Relaxed point defects in GaIn4As5 (Imm2)

Each is one defect in a periodic cell, named by the atoms that it adds and removes. Nearby atoms may have rearranged, and its site needn't be the most stable one. Unless it was free, the lattice is the bulk crystal's, which may come from another functional.

In in place of one As atom (As24Ga5In21, charge -1, atomic moments summing to 0.6 μB), relaxed in r2SCAN+rVV10:
50
Lattice="-8.4646 0 5.999 2.1161 10.6013 2.9995 -4.2323 0 -11.9981" pbc="T T T"
In -6.361 2.093 -8.877
As -8.514 1.982 -7.405
As -4.2 1.967 -7.402
As -4.224 6.379 -7.404
Ga -12.588 0.033 -5.996
In -8.493 4.204 -5.995
In -4.202 4.182 -5.98
In -4.212 8.591 -5.903
As -6.364 4.259 -4.493
As -10.576 4.245 -4.411
As -2.107 4.219 -4.401
As -6.367 8.565 -4.397
As -2.078 8.554 -4.371
In -6.391 2.077 -3.052
In -10.574 2.029 -2.997
In -2.12 2.025 -2.952
In -10.591 6.447 -2.968
In -6.382 6.387 -2.958
Ga -6.312 10.564 -2.994
Ga -2.098 10.562 -2.983
In -2.065 6.386 -2.926
As -8.385 10.592 -1.658
As -4.217 10.598 -1.668
As -0.02 10.595 -1.635
As -4.31 2.021 -1.5
As -4.235 6.355 -1.463
As -8.473 1.988 -1.435
As -8.488 6.346 -1.411
As 0.034 6.352 -1.377
Ga -4.348 0.066 -0.016
In 0.019 4.137 0.038
In -8.471 4.162 0.042
In -4.207 4.179 -0.005
In -4.238 8.537 -0.015
In -8.474 8.551 0.013
In 0.013 8.563 0.049
As -6.438 0 1.307
As -6.322 4.268 1.532
As -2.147 8.637 1.548
As -2.106 4.232 1.574
As -6.354 8.611 1.556
In -6.339 2.062 2.941
In -6.354 6.427 3.025
In -2.076 6.445 3.005
Ga -6.406 10.592 2.995
In -0.01 10.587 4.25
As -8.41 2.001 4.517
As -4.215 6.363 4.52
In -4.203 8.549 5.977
As -6.297 8.622 7.547

As in place of one Ga atom (As51Ga9In40, charge +2), relaxed in r2SCAN+rVV10:
100
Lattice="2.1161 -10.6013 8.9986 8.4646 0 -11.9981 6.3484 10.6013 8.9986" pbc="T T T"
As 8.467 -1.998 -7.394
As 8.47 1.992 -7.392
Ga 4.257 0.002 -6.006
Ga 8.472 -0.003 -5.97
In 8.462 -4.197 -5.94
As 6.351 0.001 -4.645
As 10.584 -0.014 -4.64
As 10.589 -4.258 -4.428
As 10.587 4.224 -4.419
In 10.583 -2.058 -2.974
In 6.368 -2.041 -2.984
In 6.373 2.048 -2.986
In 10.582 2.033 -2.976
In 10.571 6.396 -2.958
In 10.595 -6.38 -2.897
As 8.454 -6.349 -1.423
As 4.246 -2.006 -1.424
As 8.467 -1.996 -1.42
As 12.7 -1.992 -1.43
As 4.251 2.01 -1.427
As 8.471 1.988 -1.419
As 12.7 1.996 -1.428
As 12.688 6.34 -1.416
Ga 4.268 0.004 -0.05
In 4.253 -4.194 0.04
As 0.003 0.002 -0.002
Ga 8.461 -0.002 0.002
Ga 12.677 0.001 -0.013
In 8.473 4.18 0.037
In 8.496 -8.498 0.052
In 8.469 -4.171 0.054
In 12.709 -4.155 0.057
In 12.703 4.161 0.06
In 12.72 8.493 0.054
As 10.575 0 1.349
As 2.131 0.004 1.377
As 6.337 -0.003 1.357
As 6.352 -8.619 1.558
As 6.351 -4.246 1.589
As 10.588 -4.242 1.578
As 6.358 4.24 1.577
As 10.58 4.246 1.583
As 14.836 4.232 1.589
As 10.578 8.618 1.561
In 6.357 -6.432 3.04
In 6.355 -2.049 3.019
In 10.566 -2.043 3.009
In 14.751 -2.021 2.986
In 6.355 2.048 3.014
In 10.566 2.045 3.005
In 14.755 2.015 2.986
In 6.353 6.427 3.023
In 10.578 6.43 3.037
In 10.584 -6.405 3.055
In 2.096 -2.103 3.052
In 2.098 2.11 3.055
As 4.225 -6.37 4.581
As 8.463 -6.362 4.58
As 4.233 -1.981 4.564
As 8.464 -1.991 4.576
As 12.685 -2.013 4.575
As 4.237 1.98 4.565
As 8.464 1.997 4.574
As 12.684 2.005 4.568
As 8.452 6.374 4.582
As 12.689 6.367 4.577
Ga 12.666 -0.001 5.946
In 4.299 -8.581 5.985
In 4.238 -4.178 6.029
In 8.466 -4.18 6.036
Ga 4.228 -0.001 6.009
Ga 8.465 0.003 5.994
In 4.225 4.178 6.032
In 8.472 4.186 6.032
In 12.688 4.194 6.035
In 8.53 8.586 5.983
As 6.349 0.012 7.341
As 10.591 -0.002 7.347
As 14.798 -0.002 7.375
As 2.121 -8.599 7.561
As 6.346 -4.224 7.567
As 10.578 -4.244 7.575
As 10.581 4.236 7.575
As 6.349 4.251 7.558
As 6.349 8.603 7.557
In 6.371 -6.396 9.03
In 6.346 -2.03 9.008
In 10.577 -2.049 9.007
In 10.58 2.042 9.008
In 6.345 2.053 9.01
In 6.347 6.381 9.086
As 4.265 -6.34 10.584
As 8.463 -1.989 10.562
As 8.465 1.989 10.559
As 8.48 6.349 10.573
Ga 8.463 0 11.98
In 8.471 4.163 12.033
As 6.342 -0.002 13.316
As 10.586 0.003 13.313
As 6.373 -4.236 13.585

As in place of one In atom (As51Ga10In39, charge +2), relaxed in r2SCAN+rVV10:
100
Lattice="2.1161 -10.6013 8.9986 8.4646 0 -11.9981 6.3484 10.6013 8.9986" pbc="T T T"
Ga 8.458 0.015 -11.901
As 8.49 -2.012 -7.374
As 8.472 1.992 -7.383
Ga 8.465 -0.012 -5.963
In 8.429 -4.226 -5.94
As 6.346 0.015 -4.635
As 10.586 -0.042 -4.638
As 10.603 4.218 -4.396
As 10.586 -4.327 -4.328
In 6.335 -2.02 -2.97
In 10.585 2.018 -2.958
In 6.366 2.052 -2.967
As 10.589 -6.4 -2.938
In 10.595 -2.029 -2.897
In 10.581 6.408 -2.938
As 8.574 -6.357 -1.489
As 4.227 -1.978 -1.411
As 8.451 -1.968 -1.413
As 12.729 -1.95 -1.396
As 4.243 1.985 -1.409
As 8.467 1.993 -1.402
As 12.705 2.007 -1.415
As 12.704 6.381 -1.412
In 8.508 -8.591 0.035
In 4.242 -4.172 0.037
In 8.521 -4.136 0.045
Ga 4.244 -0.001 0.027
Ga 8.463 0.014 0.035
Ga 12.71 0.045 0.044
In 12.67 4.197 0.037
In 12.66 -4.122 0.054
In 8.436 4.187 0.054
In 12.701 8.538 0.075
As 2.126 -0.009 1.376
As 6.344 -0.005 1.379
As 10.584 0.006 1.363
As 6.375 -4.261 1.546
As 6.363 -8.578 1.56
As 10.587 -4.235 1.618
As 6.298 4.241 1.598
As 14.807 4.244 1.561
As 10.562 4.251 1.591
As 10.569 8.634 1.604
Ga 6.356 -10.565 3.016
In 6.371 -6.41 3.044
In 2.123 -2.058 3.043
In 6.355 -2.07 3.024
In 10.58 -2.021 3.044
In 14.792 -2.047 3.016
In 2.081 2.023 3.03
In 6.349 2.045 3.034
In 10.571 2.053 3.022
In 14.785 2.092 3.035
In 6.346 6.435 3.044
In 10.556 6.435 3.044
In 10.598 -6.417 3.082
As 8.469 -6.353 4.599
As 4.229 -6.346 4.558
As 4.228 -2.01 4.603
As 8.459 -1.981 4.586
As 12.697 -2.005 4.593
As 4.215 2.014 4.567
As 8.465 2.008 4.587
As 12.691 1.97 4.586
As 8.451 6.382 4.595
As 12.677 6.385 4.587
In 4.266 -8.501 6.032
In 8.488 -4.165 6.047
Ga 4.23 0.009 6.002
Ga 8.46 0.013 6.009
Ga 12.687 -0.018 6.024
In 8.499 4.197 6.048
In 12.71 4.182 5.981
In 8.467 8.584 6.024
In 4.275 -4.211 6.055
In 4.249 4.19 6.057
As 6.342 0.037 7.348
As 10.572 0.001 7.356
As 14.801 -0.022 7.386
As 6.368 -4.203 7.593
As 10.584 -4.233 7.601
As 10.64 4.244 7.585
As 6.375 4.283 7.583
As 6.338 8.688 7.563
As 2.118 -8.498 7.669
In 6.349 -6.405 8.989
In 6.366 -1.998 9.024
In 10.582 -2.033 9.032
In 10.584 2.045 9.017
In 6.35 2.08 9.019
In 6.35 6.473 9.041
As 4.133 -6.343 10.512
As 8.468 -1.969 10.594
As 8.469 2 10.572
As 8.472 6.376 10.569
Ga 8.47 0.023 12.017
In 8.46 4.192 12.017
As 6.373 0.023 13.386
As 10.573 0.041 13.373
As 6.332 -4.255 13.559

Ga in place of one As atom (As49Ga11In40, charge -2), relaxed in r2SCAN+rVV10:
100
Lattice="2.1161 -10.6013 8.9986 8.4646 0 -11.9981 6.3484 10.6013 8.9986" pbc="T T T"
As 8.469 -2.005 -7.424
As 8.471 1.965 -7.429
In 8.464 -4.2 -5.964
Ga 8.478 -0.014 -5.99
As 6.351 0.002 -4.66
As 10.584 0.002 -4.638
As 10.582 -4.23 -4.425
As 10.58 4.234 -4.421
In 10.587 -6.414 -2.965
In 6.352 -2.063 -3.01
In 10.586 -2.038 -2.951
In 10.586 2.049 -2.955
In 6.344 2.072 -3.013
In 10.601 6.422 -2.958
As 12.738 -1.979 -1.45
As 8.429 1.985 -1.457
As 8.479 -6.337 -1.414
As 4.227 -1.985 -1.444
As 8.434 -1.967 -1.446
As 4.229 1.985 -1.438
As 12.734 1.978 -1.446
As 12.709 6.35 -1.402
In 8.476 -8.546 0.006
In 4.24 -4.169 0.027
In 12.675 -4.155 0.028
In 8.507 -4.139 0.036
Ga 4.222 -0.002 0.007
In 12.679 4.149 0.039
In 8.492 4.161 0.024
In 12.703 8.563 0.008
Ga 8.519 0.016 0.051
Ga 12.649 -0.004 0.052
As 2.1 0 1.341
As 6.329 0.008 1.317
Ga 10.583 0.006 1.283
As 6.349 -8.589 1.556
As 6.359 -4.207 1.554
As 10.593 -4.237 1.609
As 6.362 4.233 1.569
As 10.579 4.24 1.597
As 14.813 4.22 1.572
As 10.579 8.648 1.553
In 10.591 -1.924 2.944
In 10.578 1.936 2.944
Ga 6.364 -10.578 2.991
In 6.346 -6.387 3.006
In 10.596 -6.429 3.006
In 2.123 -2.039 3.016
In 6.374 -2.011 3.013
In 14.789 -2.024 3.013
In 2.122 2.044 3.013
In 6.369 2.03 3.015
In 14.791 2.018 3.016
In 6.345 6.42 3.026
In 10.574 6.437 2.983
As 8.463 -6.349 4.533
As 12.675 6.349 4.546
As 4.232 -6.355 4.559
As 4.242 -1.984 4.569
As 8.484 -2.001 4.573
As 12.684 -2.011 4.584
As 4.239 1.998 4.57
As 8.481 2.017 4.577
As 12.68 2.01 4.577
As 8.472 6.377 4.554
In 4.229 -8.55 6.01
In 4.235 -4.176 6.033
In 8.47 -4.178 6.016
Ga 4.23 0.008 6.007
Ga 8.455 0.007 5.975
Ga 12.702 0.002 5.979
Ga 16.921 0.006 5.999
In 4.229 4.196 6.031
In 8.463 4.194 6.02
In 12.719 4.179 6.034
In 8.459 8.563 6.004
As 6.353 0.003 7.34
As 10.576 0.004 7.328
As 14.809 0.006 7.342
As 2.111 -8.605 7.564
As 6.36 -4.269 7.557
As 10.583 -4.25 7.565
As 6.355 4.271 7.561
As 10.585 4.254 7.562
As 6.341 8.619 7.563
In 6.356 -6.432 9.039
In 6.355 -2.065 8.984
In 10.58 -2.043 8.99
In 10.58 2.048 8.993
In 6.348 2.066 8.988
In 6.343 6.436 9.039
As 4.238 -6.361 10.576
As 8.47 -1.988 10.558
As 8.469 1.988 10.556
As 8.469 6.367 10.569
Ga 8.478 0.001 12.004
In 8.459 4.176 12.026
As 6.37 -0.001 13.317
As 10.6 0.01 13.334
As 6.342 -4.228 13.561
